Relaxed structures: F-43m ScNiSb(110) on Fd-3m ZnRh2O4(110)

2 cells of ScNiSb(110) on 1 of ZnRh2O4(110), with [001] along [1-10]; the film is strained by −0.9% and −0.9% in the plane and +0.6% along its normal. The learned potential PET-MAD placed the film on the substrate, for up to three pairs of terminations. DFT then relaxed up to 6 Å on each side of the interface, with the rest of the substrate held and the rest of the film rigid, and the same atoms of each slab alone.

The interface (22 Ni, 64 O, 32 Rh, 22 Sb, 22 Sc and 16 Zn atoms), relaxed in r2SCAN+rVV10:
178
Lattice="6.0143 0 0 0 8.5055 0 0 0 60.48" pbc="T T F"
Rh 6.014 3.13 6.509
O 0.002 1.215 6.721
O 3.007 1.213 6.826
Rh 1.532 1.063 8.022
Rh 4.483 1.061 8.022
O 1.361 3.161 8.049
O 4.654 3.16 8.048
O 1.627 7.588 8.166
O 4.389 7.587 8.165
Zn 3.008 4.035 8.425
Zn 0.002 6.809 8.601
O 3.008 0.99 9.478
O 0.003 1.149 9.462
Rh 0.001 3.187 9.577
Rh 3.008 7.467 9.589
O 6.013 5.239 9.738
O 3.007 5.412 9.734
Zn 0.002 0.042 11.1
Zn 3.008 2.091 11.108
O 1.38 3.263 11.088
O 4.635 3.265 11.088
Rh 1.502 5.316 11.121
Rh 4.512 5.318 11.121
O 1.606 7.358 11.115
O 4.408 7.358 11.118
O 0 5.234 12.493
O 3.007 5.398 12.493
Rh 0 3.19 12.609
Rh 3.007 7.442 12.609
O 3.007 0.981 12.725
O 0 1.145 12.725
Rh 1.504 1.063 14.113
Rh 4.511 1.063 14.113
O 1.388 3.107 14.113
O 4.627 3.107 14.113
Zn 3.007 4.253 14.113
Zn 0 6.379 14.113
O 1.62 7.524 14.113
O 4.395 7.524 14.113
O 3.007 0.981 15.501
O 0 1.145 15.501
Rh 0 3.19 15.617
Rh 3.007 7.442 15.617
O 0 5.234 15.733
O 3.007 5.398 15.733
Zn 0 0 17.12
Zn 3.007 2.126 17.12
O 1.388 3.272 17.12
O 4.627 3.272 17.12
Rh 1.504 5.316 17.12
Rh 4.511 5.316 17.12
O 1.62 7.36 17.12
O 4.395 7.36 17.12
O 0 5.234 18.508
O 3.007 5.398 18.508
Rh 0 3.19 18.624
Rh 3.007 7.442 18.624
O 3.007 0.981 18.74
O 0 1.145 18.74
Rh 1.504 1.063 20.127
Rh 4.511 1.063 20.127
O 1.388 3.107 20.127
O 4.627 3.107 20.127
Zn 3.007 4.253 20.127
Zn 0 6.379 20.127
O 1.62 7.524 20.127
O 4.395 7.524 20.127
O 3.007 0.981 21.515
O 0 1.145 21.515
Rh 0 3.19 21.631
Rh 3.007 7.442 21.631
O 0 5.234 21.747
O 3.007 5.398 21.747
Zn 0 0 23.134
Zn 3.007 2.126 23.134
O 1.388 3.272 23.134
O 4.627 3.272 23.134
Rh 1.504 5.316 23.134
Rh 4.511 5.316 23.134
O 1.62 7.36 23.134
O 4.395 7.36 23.134
O 0 5.234 24.522
O 3.007 5.398 24.522
Rh 0 3.19 24.638
Rh 3.007 7.442 24.638
O 3.007 0.981 24.754
O 0 1.145 24.754
Rh 1.509 1.063 26.136
Rh 4.503 1.061 26.128
O 1.381 3.116 26.14
O 4.62 3.111 26.134
Zn 2.999 4.258 26.144
Zn 0.015 6.396 26.14
O 4.398 7.518 26.149
O 1.646 7.531 26.165
O 3.013 0.967 27.515
O 5.995 1.161 27.472
Rh 0.003 3.179 27.626
O 0.058 5.215 27.743
Rh 3.006 7.453 27.699
O 2.983 5.41 27.771
Zn 5.915 0.085 29.076
O 4.532 3.134 29.108
O 1.457 3.311 29.053
Rh 4.521 5.227 29.078
O 1.55 7.402 29.088
Rh 1.529 5.367 29.183
O 4.45 7.283 29.185
Zn 2.905 1.939 29.255
Sc 0.037 3.174 30.437
O 3.124 5.358 30.497
O 5.954 5.231 30.563
Rh 1.686 0.24 30.763
Sc 4.545 6.751 31.185
Ni 3.173 4.663 32.313
Sb 2.011 2.376 32.408
Ni 3.4 0.314 32.574
Sb 1.863 6.852 32.566
Sb 4.779 4.641 34.337
Sb 4.873 0.349 34.502
Ni 0.295 2.509 34.478
Sc 1.785 4.55 34.474
Ni 0.316 6.717 34.479
Sc 1.828 0.421 34.596
Sc 4.827 2.507 36.586
Ni 3.317 4.613 36.61
Sb 1.809 6.726 36.642
Sc 4.819 6.719 36.609
Ni 3.328 0.36 36.677
Sb 1.813 2.504 36.665
Sc 1.814 0.362 38.786
Sb 4.815 0.361 38.785
Ni 0.311 2.488 38.786
Sc 1.814 4.615 38.786
Sb 4.815 4.614 38.785
Ni 0.311 6.741 38.786
Ni 3.319 0.362 40.944
Sb 1.808 2.487 40.942
Sc 4.821 2.488 40.944
Ni 3.319 4.615 40.944
Sb 1.808 6.74 40.942
Sc 4.821 6.741 40.944
Sc 1.814 0.362 43.101
Sb 4.815 0.361 43.1
Ni 0.311 2.488 43.101
Sc 1.814 4.615 43.101
Sb 4.815 4.614 43.1
Ni 0.311 6.741 43.101
Ni 3.319 0.362 45.259
Sb 1.808 2.487 45.257
Sc 4.821 2.488 45.259
Ni 3.319 4.615 45.259
Sb 1.808 6.74 45.257
Sc 4.821 6.741 45.259
Sc 1.814 0.362 47.416
Sb 4.815 0.361 47.415
Ni 0.311 2.488 47.416
Sc 1.814 4.615 47.416
Sb 4.815 4.614 47.415
Ni 0.311 6.741 47.416
Ni 3.317 0.359 49.552
Sb 1.809 2.487 49.553
Sc 4.822 2.488 49.553
Ni 3.317 4.612 49.552
Sb 1.809 6.74 49.553
Sc 4.822 6.741 49.553
Sc 1.81 0.36 51.729
Sb 4.826 0.361 51.694
Ni 0.305 2.487 51.68
Sc 1.81 4.613 51.729
Sb 4.826 4.614 51.694
Ni 0.305 6.739 51.68
Ni 3.226 0.358 53.688
Ni 3.226 4.611 53.688
Sc 4.787 2.49 53.793
Sc 4.787 6.742 53.793
Sb 1.781 2.485 53.995
Sb 1.781 6.738 53.995

The strained slab of F-43m ScNiSb(110) alone (22 Ni, 22 Sb and 22 Sc atoms), relaxed in r2SCAN+rVV10:
66
Lattice="6.0143 0 0 0 8.5055 0 0 0 35.84" pbc="T T F"
Sb 1.739 2.476 7.015
Sb 1.74 6.728 7.015
Sc 4.753 2.476 7.22
Sc 4.754 6.729 7.22
Ni 3.243 0.349 7.332
Ni 3.244 4.602 7.332
Sc 1.815 0.349 9.279
Sb 4.832 0.349 9.309
Ni 0.263 2.476 9.316
Sc 1.815 4.602 9.279
Sb 4.832 4.602 9.309
Ni 0.263 6.729 9.316
Sb 1.806 2.476 11.449
Sb 1.806 6.729 11.449
Ni 3.321 0.349 11.461
Sc 4.816 2.476 11.456
Ni 3.321 4.602 11.461
Sc 4.816 6.728 11.456
Sc 1.818 0.35 13.606
Sb 4.82 0.349 13.605
Ni 0.316 2.476 13.606
Sc 1.818 4.603 13.606
Sb 4.82 4.602 13.605
Ni 0.316 6.729 13.606
Ni 3.323 0.35 15.764
Sb 1.813 2.475 15.762
Sc 4.825 2.476 15.764
Ni 3.323 4.603 15.764
Sb 1.813 6.728 15.762
Sc 4.825 6.729 15.764
Sc 1.818 0.35 17.921
Sb 4.82 0.349 17.92
Ni 0.316 2.476 17.921
Sc 1.818 4.603 17.921
Sb 4.82 4.602 17.92
Ni 0.316 6.729 17.921
Ni 3.323 0.35 20.079
Sb 1.813 2.475 20.077
Sc 4.825 2.476 20.079
Ni 3.323 4.603 20.079
Sb 1.813 6.728 20.077
Sc 4.825 6.729 20.079
Sc 1.818 0.35 22.236
Sb 4.82 0.349 22.235
Ni 0.316 2.476 22.236
Sc 1.818 4.603 22.236
Sb 4.82 4.602 22.235
Ni 0.316 6.729 22.236
Ni 3.322 0.347 24.372
Sb 1.813 2.475 24.373
Sc 4.827 2.476 24.373
Ni 3.322 4.6 24.372
Sb 1.813 6.728 24.373
Sc 4.827 6.729 24.373
Sc 1.815 0.348 26.549
Sb 4.83 0.349 26.514
Ni 0.309 2.475 26.5
Sc 1.815 4.601 26.549
Sb 4.83 4.602 26.514
Ni 0.309 6.727 26.5
Ni 3.231 0.346 28.508
Ni 3.231 4.599 28.508
Sc 4.791 2.478 28.613
Sc 4.791 6.73 28.613
Sb 1.785 2.473 28.815
Sb 1.785 6.726 28.815

The interface (22 Ni, 64 O, 32 Rh, 22 Sb, 22 Sc and 16 Zn atoms), relaxed in r2SCAN+rVV10:
178
Lattice="6.0143 0 0 0 8.5055 0 0 0 60.48" pbc="T T F"
O 6.001 5.27 6.767
Rh 0 3.436 6.93
O 0.004 1.305 7.063
Zn 0.004 6.482 8.231
Rh 1.523 1.046 8.325
Rh 4.495 1.043 8.325
O 1.389 3.115 8.321
O 4.625 3.114 8.321
O 1.591 7.599 8.418
O 4.428 7.6 8.419
Zn 3.007 4.084 8.645
O 3.01 0.962 9.734
O 6.012 1.179 9.746
Rh 3.009 7.446 9.797
Rh 0.001 3.191 9.852
O 6.014 5.229 9.966
O 3.007 5.417 9.967
O 1.388 3.271 11.333
O 4.628 3.273 11.333
Rh 1.497 5.324 11.347
Rh 4.517 5.325 11.347
O 1.62 7.358 11.346
O 4.393 7.358 11.348
Zn 0 8.476 11.335
Zn 3.01 2.094 11.356
O 0 5.234 12.728
O 3.007 5.398 12.728
Rh 0 3.19 12.844
Rh 3.007 7.442 12.844
O 3.007 0.981 12.96
O 0 1.145 12.96
Rh 1.504 1.063 14.348
Rh 4.511 1.063 14.348
O 1.388 3.107 14.348
O 4.627 3.107 14.348
Zn 3.007 4.253 14.348
Zn 0 6.379 14.348
O 1.62 7.524 14.348
O 4.395 7.524 14.348
O 3.007 0.981 15.736
O 0 1.145 15.736
Rh 0 3.19 15.852
Rh 3.007 7.442 15.852
O 0 5.234 15.968
O 3.007 5.398 15.968
Zn 0 0 17.355
Zn 3.007 2.126 17.355
O 1.388 3.272 17.355
O 4.627 3.272 17.355
Rh 1.504 5.316 17.355
Rh 4.511 5.316 17.355
O 1.62 7.36 17.355
O 4.395 7.36 17.355
O 0 5.234 18.743
O 3.007 5.398 18.743
Rh 0 3.19 18.859
Rh 3.007 7.442 18.859
O 3.007 0.981 18.975
O 0 1.145 18.975
Rh 1.504 1.063 20.362
Rh 4.511 1.063 20.362
O 1.388 3.107 20.362
O 4.627 3.107 20.362
Zn 3.007 4.253 20.362
Zn 0 6.379 20.362
O 1.62 7.524 20.362
O 4.395 7.524 20.362
O 3.007 0.981 21.75
O 0 1.145 21.75
Rh 0 3.19 21.866
Rh 3.007 7.442 21.866
O 0 5.234 21.982
O 3.007 5.398 21.982
Zn 0 0 23.369
Zn 3.007 2.126 23.369
O 1.388 3.272 23.369
O 4.627 3.272 23.369
Rh 1.504 5.316 23.369
Rh 4.511 5.316 23.369
O 1.62 7.36 23.369
O 4.395 7.36 23.369
O 0 5.234 24.757
O 3.007 5.398 24.757
Rh 0 3.19 24.873
Rh 3.007 7.442 24.873
O 3.007 0.981 24.989
O 0 1.145 24.989
Rh 1.498 1.064 26.355
Rh 4.524 1.06 26.359
O 1.389 3.117 26.385
O 4.652 3.113 26.422
Zn 3.01 4.269 26.396
Zn 6.005 6.381 26.385
O 1.597 7.524 26.351
O 4.404 7.52 26.351
O 3.013 0.945 27.691
O 0.009 1.178 27.749
Rh 3.006 7.422 27.847
Rh 0.015 3.203 27.94
O 2.991 5.392 28.035
O 5.972 5.219 28.052
Zn 3.07 2.196 29.091
O 4.483 7.333 29.204
O 1.54 7.434 29.256
Zn 5.975 0.094 29.38
O 1.467 3.389 29.443
Rh 1.394 5.439 29.408
O 4.676 3.232 29.461
Rh 4.576 5.343 29.499
O 2.951 5.63 30.762
Rh 2.947 7.816 30.804
O 2.644 1.534 30.89
Ni 5.661 2.366 31.056
Sc 2.275 3.7 31.321
Sb 5.066 0.164 32.023
Sb 5.552 4.756 32.018
Ni 0.95 6.798 32.075
Sc 1.834 0.707 32.461
Sc 5.498 2.543 33.983
Ni 4.022 4.709 34.13
Sb 2.467 6.772 34.189
Sc 5.469 6.813 34.23
Ni 3.908 0.463 34.301
Sb 2.51 2.689 34.319
Sb 5.461 4.686 36.326
Sc 2.433 0.446 36.355
Sb 5.452 0.478 36.353
Ni 0.931 2.593 36.364
Sc 2.463 4.737 36.373
Ni 0.947 6.827 36.362
Ni 3.956 0.461 38.505
Sb 2.446 2.587 38.504
Sc 5.458 2.588 38.505
Ni 3.956 4.714 38.505
Sb 2.446 6.84 38.504
Sc 5.458 6.841 38.505
Sc 2.451 0.461 40.663
Sb 5.453 0.461 40.661
Ni 0.949 2.588 40.663
Sc 2.451 4.714 40.663
Sb 5.453 4.713 40.661
Ni 0.949 6.841 40.663
Ni 3.956 0.461 42.82
Sb 2.446 2.587 42.819
Sc 5.458 2.588 42.82
Ni 3.956 4.714 42.82
Sb 2.446 6.84 42.819
Sc 5.458 6.841 42.82
Sc 2.451 0.461 44.978
Sb 5.453 0.461 44.976
Ni 0.949 2.588 44.978
Sc 2.451 4.714 44.978
Sb 5.453 4.713 44.976
Ni 0.949 6.841 44.978
Ni 3.956 0.461 47.135
Sb 2.446 2.587 47.134
Sc 5.458 2.588 47.135
Ni 3.956 4.714 47.135
Sb 2.446 6.84 47.134
Sc 5.458 6.841 47.135
Sc 2.453 0.461 49.272
Sb 5.453 0.46 49.272
Ni 0.947 2.585 49.271
Sc 2.453 4.714 49.272
Sb 5.453 4.713 49.272
Ni 0.947 6.838 49.271
Ni 3.949 0.46 51.399
Sb 2.456 2.587 51.413
Sc 5.455 2.586 51.448
Ni 3.949 4.713 51.399
Sb 2.456 6.84 51.413
Sc 5.455 6.839 51.448
Ni 0.856 2.584 53.407
Ni 0.856 6.837 53.407
Sc 2.417 0.463 53.512
Sc 2.417 4.715 53.512
Sb 5.425 0.458 53.715
Sb 5.425 4.711 53.715

The interface (22 Ni, 64 O, 32 Rh, 22 Sb, 22 Sc and 16 Zn atoms), relaxed in r2SCAN+rVV10:
178
Lattice="6.0143 0 0 0 8.5055 0 0 0 60.48" pbc="T T F"
O 1.12 3.341 6.615
O 1.909 7.204 6.707
Rh 1.469 5.368 6.792
Zn 2.135 1.981 7.182
O 2.953 5.316 8.076
O 5.998 5.281 8.052
Rh 5.927 3.287 8.229
Rh 3.035 7.325 8.216
O 3.023 0.884 8.323
O 0.001 1.239 8.365
Rh 1.486 1.058 9.738
Rh 4.524 1.067 9.725
O 1.301 3.102 9.678
Zn 2.966 4.286 9.714
Zn 0.025 6.369 9.671
O 1.689 7.536 9.707
O 4.57 3.123 9.762
O 4.446 7.528 9.754
O 3.019 0.962 11.13
O 5.997 1.158 11.105
Rh 5.993 3.196 11.232
Rh 3.029 7.439 11.229
O 0.002 5.237 11.338
O 3.004 5.393 11.346
Zn 0 0 12.729
Zn 3.007 2.126 12.729
O 1.388 3.272 12.729
O 4.627 3.272 12.729
Rh 1.504 5.316 12.729
Rh 4.511 5.316 12.729
O 1.62 7.36 12.728
O 4.395 7.36 12.728
O 0 5.234 14.116
O 3.007 5.398 14.116
Rh 0 3.19 14.232
Rh 3.007 7.442 14.232
O 3.007 0.981 14.348
O 0 1.145 14.348
Rh 1.504 1.063 15.736
Rh 4.511 1.063 15.736
O 1.388 3.107 15.736
O 4.627 3.107 15.736
Zn 3.007 4.253 15.736
Zn 0 6.379 15.736
O 1.62 7.524 15.736
O 4.395 7.524 15.736
O 3.007 0.981 17.123
O 0 1.145 17.123
Rh 0 3.19 17.239
Rh 3.007 7.442 17.239
O 0 5.234 17.355
O 3.007 5.398 17.355
Zn 0 0 18.743
Zn 3.007 2.126 18.743
O 1.388 3.272 18.743
O 4.627 3.272 18.743
Rh 1.504 5.316 18.743
Rh 4.511 5.316 18.743
O 1.62 7.36 18.743
O 4.395 7.36 18.743
O 0 5.234 20.13
O 3.007 5.398 20.13
Rh 0 3.19 20.246
Rh 3.007 7.442 20.246
O 3.007 0.981 20.362
O 0 1.145 20.362
Rh 1.504 1.063 21.75
Rh 4.511 1.063 21.75
O 1.388 3.107 21.75
O 4.627 3.107 21.75
Zn 3.007 4.253 21.75
Zn 0 6.379 21.75
O 1.62 7.524 21.75
O 4.395 7.524 21.75
O 3.007 0.981 23.138
O 0 1.145 23.138
Rh 0 3.19 23.254
Rh 3.007 7.442 23.254
O 0 5.234 23.369
O 3.007 5.398 23.369
Zn 0 0 24.757
Zn 3.007 2.126 24.757
O 1.388 3.272 24.757
O 4.627 3.272 24.757
Rh 1.504 5.316 24.757
Rh 4.511 5.316 24.757
O 1.62 7.36 24.757
O 4.395 7.36 24.757
O 0.004 5.224 26.142
O 3.011 5.403 26.127
Rh 5.996 3.198 26.274
Rh 3.019 7.446 26.264
O 2.992 0.986 26.363
O 5.992 1.157 26.371
Rh 4.498 1.049 27.745
Rh 1.471 1.087 27.73
Zn 2.904 4.237 27.687
O 4.467 7.544 27.68
O 1.595 7.555 27.692
O 1.314 3.112 27.836
O 4.608 3.12 27.762
Zn 5.984 6.318 27.815
O 2.983 1.021 29.123
O 5.998 1.126 29.112
O 2.184 5.561 29.139
Rh 5.903 3.206 29.371
O 5.635 5.193 29.413
Rh 2.679 7.49 29.382
Rh 3.764 5.146 30.073
Zn 0.609 8.289 30.439
O 4.336 3.294 30.665
Sc 3.358 1.569 31.037
O 3.718 8.114 31.138
Ni 5.213 4.209 32.106
Sb 0.676 2.098 32.228
Sc 3.579 6.457 32.189
Sb 0.581 6.298 32.319
Ni 5.282 8.495 32.388
Ni 2.225 2.112 34.331
Sb 3.723 4.194 34.305
Sb 3.722 0.025 34.421
Sc 0.719 4.211 34.36
Ni 2.199 6.352 34.402
Sc 0.732 8.49 34.4
Sb 0.724 2.11 36.526
Sc 3.723 2.124 36.504
Ni 5.223 4.228 36.51
Sc 3.719 6.346 36.502
Sb 0.711 6.351 36.54
Ni 5.226 8.49 36.551
Ni 2.221 2.107 38.674
Sc 0.719 4.233 38.675
Sb 3.731 4.232 38.673
Ni 2.221 6.359 38.674
Sc 0.719 8.486 38.675
Sb 3.731 8.485 38.673
Sb 0.724 2.106 40.831
Sc 3.726 2.107 40.832
Ni 5.228 4.233 40.832
Sb 0.724 6.359 40.831
Sc 3.726 6.359 40.832
Ni 5.228 8.486 40.832
Ni 2.221 2.107 42.99
Sc 0.719 4.233 42.99
Sb 3.731 4.232 42.988
Ni 2.221 6.359 42.99
Sc 0.719 8.486 42.99
Sb 3.731 8.485 42.988
Sb 0.724 2.106 45.146
Sc 3.726 2.107 45.147
Ni 5.228 4.233 45.147
Sb 0.724 6.359 45.146
Sc 3.726 6.359 45.147
Ni 5.228 8.486 45.147
Ni 2.221 2.107 47.305
Sc 0.719 4.233 47.305
Sb 3.731 4.232 47.303
Ni 2.221 6.359 47.305
Sc 0.719 8.486 47.305
Sb 3.731 8.485 47.303
Sb 0.724 2.105 49.441
Sc 3.724 2.107 49.441
Ni 5.229 4.23 49.44
Sb 0.724 6.358 49.441
Sc 3.724 6.359 49.441
Ni 5.229 8.483 49.44
Ni 2.227 2.105 51.568
Sc 0.722 4.232 51.617
Sb 3.721 4.233 51.582
Ni 2.227 6.358 51.568
Sc 0.722 8.484 51.617
Sb 3.721 8.485 51.582
Ni 5.321 4.229 53.577
Ni 5.321 8.482 53.577
Sc 3.76 2.108 53.682
Sc 3.76 6.361 53.682
Sb 0.752 2.103 53.884
Sb 0.752 6.356 53.884
